Relaxed crystal structures

NiAs (P63/mmc), relaxed in PBEsol:
{"group": "P6_3/mmc", "cell": {"a": 3.598, "c": 4.946}, "sites": [["Ni", "2a", 0, 0, 0], ["As", "2c", "1/3", "2/3", 0.25]]}
